Relaxed structures from a DFT study of BH adsorbed on Mo(110) precovered with 8.9 Cl per nm²

They can include metastable forms and reference structures, such as a clean host or a free molecule. Learned potentials proposed many of the starting structures, and made any amorphous part.

A slab (BCl10HMo64), relaxed in rev-vdW-DF2 with the first 32 atoms held:
76
Lattice="10.9074 0 0 -3.6358 10.2836 0 0 0 22.5" pbc="T T F"
Mo 0 0 6
Mo 2.727 0 6
Mo 5.454 0 6
Mo 8.181 0 6
Mo -0.909 2.571 6
Mo 1.818 2.571 6
Mo 4.545 2.571 6
Mo 7.272 2.571 6
Mo -1.818 5.142 6
Mo 0.909 5.142 6
Mo 3.636 5.142 6
Mo 6.363 5.142 6
Mo -2.727 7.713 6
Mo 0 7.713 6
Mo 2.727 7.713 6
Mo 5.454 7.713 6
Mo 0.909 1.285 8.226
Mo 3.636 1.285 8.226
Mo 6.363 1.285 8.226
Mo 9.089 1.285 8.226
Mo 0 3.856 8.226
Mo 2.727 3.856 8.226
Mo 5.454 3.856 8.226
Mo 8.181 3.856 8.226
Mo -0.909 6.427 8.226
Mo 1.818 6.427 8.226
Mo 4.545 6.427 8.226
Mo 7.272 6.427 8.226
Mo -1.818 8.998 8.226
Mo 0.909 8.998 8.226
Mo 3.636 8.998 8.226
Mo 6.363 8.998 8.226
Mo 1.812 2.568 10.448
Mo 9.988 2.575 10.368
Mo 0.912 5.137 10.366
Mo 3.633 5.141 10.433
Mo 0.012 7.712 10.42
Mo 2.725 7.712 10.373
Mo 4.542 10.276 10.445
Mo 4.554 2.568 10.548
Mo 7.275 2.567 10.508
Mo -1.82 5.151 10.478
Mo 5.453 7.726 10.462
Mo 8.16 7.727 10.517
Mo -0.9 10.279 10.513
Mo 1.819 10.276 10.508
Mo 7.257 10.281 10.452
Mo 6.387 5.126 10.557
Mo 9.187 1.415 12.524
Mo -0.047 3.813 12.512
Mo 1.791 6.492 12.53
Mo 3.557 8.866 12.523
Mo 0.936 1.303 12.627
Mo 3.63 1.302 12.637
Mo 4.505 6.362 12.634
Mo -1.722 8.945 12.607
Mo 5.448 3.861 12.666
Mo -0.872 6.391 12.666
Mo 7.253 6.47 12.654
Mo 6.464 1.259 12.783
Mo 2.617 3.969 12.752
Mo 0.825 9.002 12.773
Mo 6.288 9.101 12.757
Mo 8.205 3.943 12.917
B 0.883 5.147 13.962
Cl 8.156 0.015 14.415
Cl 4.794 0.408 14.625
Cl 2.29 2.23 14.553
Cl 9.824 2.824 14.563
Cl 4.106 4.802 14.594
Cl 8.638 5.815 14.636
Cl 5.9 7.36 14.575
Cl 2.226 7.829 14.558
Cl -2.917 9.736 14.597
Cl 6.655 2.998 14.673
H 0.82 5.15 15.166

A slab (BCl10HMo64), relaxed in rev-vdW-DF2 with the first 32 atoms held:
76
Lattice="10.9074 0 0 -3.6358 10.2836 0 0 0 22.5" pbc="T T F"
Mo 0 0 6
Mo 2.727 0 6
Mo 5.454 0 6
Mo 8.181 0 6
Mo -0.909 2.571 6
Mo 1.818 2.571 6
Mo 4.545 2.571 6
Mo 7.272 2.571 6
Mo -1.818 5.142 6
Mo 0.909 5.142 6
Mo 3.636 5.142 6
Mo 6.363 5.142 6
Mo -2.727 7.713 6
Mo 0 7.713 6
Mo 2.727 7.713 6
Mo 5.454 7.713 6
Mo 0.909 1.285 8.226
Mo 3.636 1.285 8.226
Mo 6.363 1.285 8.226
Mo 9.089 1.285 8.226
Mo 0 3.856 8.226
Mo 2.727 3.856 8.226
Mo 5.454 3.856 8.226
Mo 8.181 3.856 8.226
Mo -0.909 6.427 8.226
Mo 1.818 6.427 8.226
Mo 4.545 6.427 8.226
Mo 7.272 6.427 8.226
Mo -1.818 8.998 8.226
Mo 0.909 8.998 8.226
Mo 3.636 8.998 8.226
Mo 6.363 8.998 8.226
Mo 5.454 0 10.367
Mo 7.262 2.557 10.381
Mo -1.818 5.142 10.36
Mo 0.01 7.727 10.38
Mo 2.729 0.005 10.451
Mo 4.541 2.568 10.451
Mo 9.997 2.567 10.463
Mo 0.913 5.145 10.463
Mo 6.359 5.139 10.462
Mo -2.726 7.717 10.463
Mo 2.731 7.716 10.452
Mo 4.543 10.279 10.452
Mo 0 0 10.574
Mo 1.811 2.576 10.55
Mo 3.636 5.142 10.574
Mo 5.461 7.708 10.55
Mo 6.364 1.289 12.465
Mo 8.163 3.832 12.505
Mo -0.892 6.453 12.504
Mo 0.906 8.996 12.465
Mo 3.713 1.23 12.667
Mo 0.921 1.287 12.66
Mo 2.73 3.845 12.659
Mo 4.54 6.441 12.66
Mo 6.348 8.998 12.66
Mo 3.558 9.053 12.668
Mo 9.065 1.347 12.79
Mo -0.091 3.921 12.754
Mo 5.519 3.855 12.789
Mo 1.752 6.431 12.79
Mo 7.362 6.363 12.753
Mo -1.794 8.938 12.79
B -1.818 5.142 13.982
Cl 7.242 2.534 14.477
Cl 0.024 7.753 14.477
Cl 2.245 0.39 14.597
Cl -0.346 2.183 14.613
Cl 4.017 2.895 14.595
Cl 1.462 4.741 14.613
Cl 5.808 5.545 14.613
Cl 3.252 7.39 14.597
Cl 7.616 8.102 14.612
Cl 5.025 9.897 14.597
H -1.82 5.145 15.19

A slab (BCl10HMo64), relaxed in rev-vdW-DF2 with the first 32 atoms held:
76
Lattice="10.9074 0 0 -3.6358 10.2836 0 0 0 22.5" pbc="T T F"
Mo 0 0 6
Mo 2.727 0 6
Mo 5.454 0 6
Mo 8.181 0 6
Mo -0.909 2.571 6
Mo 1.818 2.571 6
Mo 4.545 2.571 6
Mo 7.272 2.571 6
Mo -1.818 5.142 6
Mo 0.909 5.142 6
Mo 3.636 5.142 6
Mo 6.363 5.142 6
Mo -2.727 7.713 6
Mo 0 7.713 6
Mo 2.727 7.713 6
Mo 5.454 7.713 6
Mo 0.909 1.285 8.226
Mo 3.636 1.285 8.226
Mo 6.363 1.285 8.226
Mo 9.089 1.285 8.226
Mo 0 3.856 8.226
Mo 2.727 3.856 8.226
Mo 5.454 3.856 8.226
Mo 8.181 3.856 8.226
Mo -0.909 6.427 8.226
Mo 1.818 6.427 8.226
Mo 4.545 6.427 8.226
Mo 7.272 6.427 8.226
Mo -1.818 8.998 8.226
Mo 0.909 8.998 8.226
Mo 3.636 8.998 8.226
Mo 6.363 8.998 8.226
Mo 4.544 2.573 10.37
Mo 6.367 5.135 10.37
Mo 8.179 7.712 10.419
Mo -3.622 10.271 10.397
Mo -0.899 10.277 10.363
Mo 8.174 -0.001 10.514
Mo 1.808 2.571 10.453
Mo 7.27 2.574 10.476
Mo 9.976 2.59 10.526
Mo 3.632 5.149 10.469
Mo 9.081 5.147 10.493
Mo -0.012 7.712 10.485
Mo 2.708 7.721 10.549
Mo 5.469 7.726 10.46
Mo 1.818 10.278 10.486
Mo 0.901 5.148 10.552
Mo 3.632 1.27 12.521
Mo 5.477 3.867 12.544
Mo 7.197 6.28 12.494
Mo -1.812 9.158 12.499
Mo 9.211 1.186 12.588
Mo 0.891 1.336 12.64
Mo -0.011 3.861 12.642
Mo 1.798 6.431 12.664
Mo 4.492 6.408 12.682
Mo 3.675 8.985 12.657
Mo 6.391 8.981 12.684
Mo 6.3 1.36 12.775
Mo 2.823 3.768 12.798
Mo 8.126 3.812 12.844
Mo -0.984 6.521 12.757
Mo 0.893 9.047 12.806
B 4.556 2.56 14.013
Cl -2.727 7.724 14.372
Cl -0.708 10.249 14.518
Cl 8.087 1.979 14.605
Cl 1.222 2.822 14.602
Cl -1.213 4.758 14.624
Cl 6.52 4.885 14.558
Cl 3.12 5.505 14.6
Cl 5.037 8.193 14.636
Cl 2.437 9.899 14.604
Cl 0.561 7.297 14.655
H 4.57 2.527 15.219

A slab (BCl10HMo64), relaxed in rev-vdW-DF2 with the first 32 atoms held:
76
Lattice="10.9074 0 0 -3.6358 10.2836 0 0 0 22.5" pbc="T T F"
Mo 0 0 6
Mo 2.727 0 6
Mo 5.454 0 6
Mo 8.181 0 6
Mo -0.909 2.571 6
Mo 1.818 2.571 6
Mo 4.545 2.571 6
Mo 7.272 2.571 6
Mo -1.818 5.142 6
Mo 0.909 5.142 6
Mo 3.636 5.142 6
Mo 6.363 5.142 6
Mo -2.727 7.713 6
Mo 0 7.713 6
Mo 2.727 7.713 6
Mo 5.454 7.713 6
Mo 0.909 1.285 8.226
Mo 3.636 1.285 8.226
Mo 6.363 1.285 8.226
Mo 9.089 1.285 8.226
Mo 0 3.856 8.226
Mo 2.727 3.856 8.226
Mo 5.454 3.856 8.226
Mo 8.181 3.856 8.226
Mo -0.909 6.427 8.226
Mo 1.818 6.427 8.226
Mo 4.545 6.427 8.226
Mo 7.272 6.427 8.226
Mo -1.818 8.998 8.226
Mo 0.909 8.998 8.226
Mo 3.636 8.998 8.226
Mo 6.363 8.998 8.226
Mo 5.462 0.014 10.432
Mo -0.903 2.57 10.443
Mo 7.28 2.572 10.372
Mo -1.811 5.138 10.358
Mo 6.369 5.129 10.417
Mo 0.001 7.716 10.367
Mo 2.732 0.006 10.473
Mo 1.829 2.569 10.548
Mo 4.557 2.575 10.501
Mo 0.91 5.151 10.47
Mo 3.62 5.152 10.538
Mo 2.717 7.725 10.482
Mo 5.43 7.723 10.518
Mo 8.166 7.708 10.455
Mo -3.624 10.274 10.544
Mo 4.534 10.273 10.466
Mo 6.476 1.4 12.522
Mo 8.126 3.863 12.53
Mo -0.888 6.472 12.5
Mo 0.822 8.907 12.489
Mo 9.147 1.33 12.646
Mo 2.719 3.849 12.639
Mo 4.632 6.348 12.604
Mo 0.923 1.276 12.666
Mo 7.331 6.402 12.661
Mo 6.33 8.983 12.659
Mo 3.713 1.219 12.773
Mo -0.132 3.908 12.755
Mo 5.436 3.932 12.763
Mo 1.765 6.427 12.816
Mo -1.887 8.965 12.76
Mo 3.534 9.058 12.758
B -1.822 5.167 13.967
Cl 5.476 0.011 14.418
Cl 7.016 2.993 14.547
Cl 0.117 7.556 14.533
Cl 2.17 0.344 14.643
Cl -0.407 2.195 14.596
Cl 3.969 3.019 14.618
Cl 1.424 4.694 14.596
Cl 3.497 7.185 14.604
Cl 7.516 7.932 14.614
Cl 5.065 9.935 14.598
H -1.835 5.227 15.171

A slab (Cl10Mo64), relaxed in rev-vdW-DF2 with the first 32 atoms held:
74
Lattice="10.9074 0 0 -3.6358 10.2836 0 0 0 22.5" pbc="T T F"
Mo 0 0 6
Mo 2.727 0 6
Mo 5.454 0 6
Mo 8.181 0 6
Mo -0.909 2.571 6
Mo 1.818 2.571 6
Mo 4.545 2.571 6
Mo 7.272 2.571 6
Mo -1.818 5.142 6
Mo 0.909 5.142 6
Mo 3.636 5.142 6
Mo 6.363 5.142 6
Mo -2.727 7.713 6
Mo 0 7.713 6
Mo 2.727 7.713 6
Mo 5.454 7.713 6
Mo 0.909 1.285 8.226
Mo 3.636 1.285 8.226
Mo 6.363 1.285 8.226
Mo 9.089 1.285 8.226
Mo 0 3.856 8.226
Mo 2.727 3.856 8.226
Mo 5.454 3.856 8.226
Mo 8.181 3.856 8.226
Mo -0.909 6.427 8.226
Mo 1.818 6.427 8.226
Mo 4.545 6.427 8.226
Mo 7.272 6.427 8.226
Mo -1.818 8.998 8.226
Mo 0.909 8.998 8.226
Mo 3.636 8.998 8.226
Mo 6.363 8.998 8.226
Mo 8.166 0.001 10.423
Mo 10.896 0.009 10.431
Mo -0.914 2.586 10.423
Mo 1.812 2.574 10.43
Mo 3.634 5.144 10.399
Mo 0.909 5.159 10.422
Mo 0.013 7.704 10.414
Mo 2.711 7.708 10.422
Mo 5.449 7.717 10.429
Mo 2.733 0.002 10.498
Mo 5.452 0.008 10.491
Mo 7.274 2.57 10.528
Mo 9.082 5.142 10.49
Mo 8.181 7.707 10.498
Mo 4.567 2.556 10.553
Mo 6.385 5.127 10.553
Mo 0.002 3.824 12.504
Mo 1.844 6.41 12.536
Mo 3.669 9.008 12.503
Mo 0.867 1.222 12.647
Mo 3.598 1.286 12.633
Mo 9.077 1.296 12.597
Mo 2.676 3.929 12.639
Mo 4.46 6.453 12.639
Mo 7.26 6.464 12.633
Mo -1.737 8.942 12.589
Mo 6.411 9.059 12.647
Mo 5.411 3.887 12.653
Mo -0.906 6.483 12.704
Mo 0.857 8.978 12.704
Mo 6.392 1.236 12.872
Mo 8.239 3.847 12.872
Cl 2.246 2.289 14.515
Cl 5.864 7.405 14.516
Cl 7.893 0.055 14.574
Cl 4.71 0.284 14.625
Cl 9.855 2.826 14.575
Cl 3.995 4.889 14.585
Cl 8.576 5.751 14.625
Cl 0.807 7.144 14.614
Cl -2.896 9.762 14.603
Cl 6.597 3.05 14.663
